Relaxed structures from a DFT study of the reaction MoO2Cl2* → MoOCl2* + O* on Si-terminated tetragonal MoSi2(112) precovered with 7.3 H per nm²

They can include metastable forms and reference structures, such as a clean host or a free molecule. Learned potentials proposed many of the starting structures, and made any amorphous part.

A slab (H9Mo24Si60), relaxed in rev-vdW-DF2 with the first 48 atoms held:
93
Lattice="12.8556 0 0 -3.222 9.6417 0 0 0 25" pbc="T T F"
Si 3.178 3.18 6
Si 9.606 3.18 6
Si -0.039 6.394 6
Si 6.389 6.394 6
Si 3.172 9.608 6
Si 9.6 9.608 6
Si 5.609 2.397 6.673
Si 12.036 2.397 6.673
Si 2.392 5.611 6.673
Si 8.82 5.611 6.673
Si -0.825 8.825 6.673
Si 5.603 8.825 6.673
Mo 1.581 1.583 7.321
Mo 8.009 1.583 7.321
Mo 4.793 4.797 7.321
Mo 11.22 4.797 7.321
Mo 1.576 8.011 7.321
Mo 8.004 8.011 7.321
Si 3.982 0.769 7.968
Si 10.41 0.769 7.968
Si 0.765 3.983 7.968
Si 7.193 3.983 7.968
Si 3.977 7.197 7.968
Si 10.404 7.197 7.968
Si 3.196 3.199 8.641
Si 9.624 3.199 8.641
Si -0.02 6.413 8.641
Si 6.407 6.413 8.641
Si 3.191 9.627 8.641
Si 9.619 9.627 8.641
Mo 5.597 2.385 9.289
Mo 12.024 2.385 9.289
Mo 2.38 5.599 9.289
Mo 8.808 5.599 9.289
Mo -0.836 8.813 9.289
Mo 5.591 8.813 9.289
Si 1.57 1.571 9.937
Si 7.997 1.571 9.937
Si 4.781 4.785 9.937
Si 11.209 4.785 9.937
Si 1.564 7.999 9.937
Si 7.992 7.999 9.937
Si 4 0.787 10.609
Si 10.428 0.787 10.609
Si 0.784 4.001 10.609
Si 7.212 4.001 10.609
Si 3.995 7.215 10.609
Si 10.423 7.215 10.609
Mo 3.17 3.202 11.277
Mo 9.636 3.188 11.275
Mo -0.03 6.397 11.277
Mo 6.4 6.416 11.273
Mo 3.2 9.614 11.266
Mo 9.614 9.623 11.273
Si 2.374 5.629 11.846
Si 5.617 2.388 11.867
Si 12.031 2.404 11.887
Si 8.806 5.633 11.906
Si -0.823 8.828 11.878
Si 5.631 8.8 11.894
Si 4.787 4.751 12.633
Si 1.603 1.575 12.726
Si 7.992 1.588 12.712
Si 11.225 4.778 12.739
Si 1.58 8.009 12.73
Si 8.024 8.017 12.676
Mo 4.016 0.796 13.124
Mo 7.212 4.009 13.12
Mo 10.439 0.795 13.196
Mo 0.803 4.024 13.234
Mo -2.409 7.229 13.199
Mo 4.026 7.234 13.177
Si 6.326 0 13.848
Si -0.011 6.382 13.849
Si 9.652 9.556 13.833
Si 3.224 3.102 13.885
Si 9.61 3.115 13.86
Si 6.309 6.276 13.884
Si 2.693 5.501 14.29
H 7.394 7.378 14.299
Si -0.52 2.174 14.509
Si 5.66 2.497 14.497
Si 9.14 5.365 14.501
Si -0.502 8.684 14.499
Si 5.39 9.146 14.494
H 10.349 0.239 14.862
H 0.429 3.725 14.933
H 10.129 6.896 14.902
H -0.664 2.132 16.003
H 5.606 2.386 16.002
H 8.987 5.378 15.997
H -0.62 8.669 16.003
H 5.372 9.043 15.995
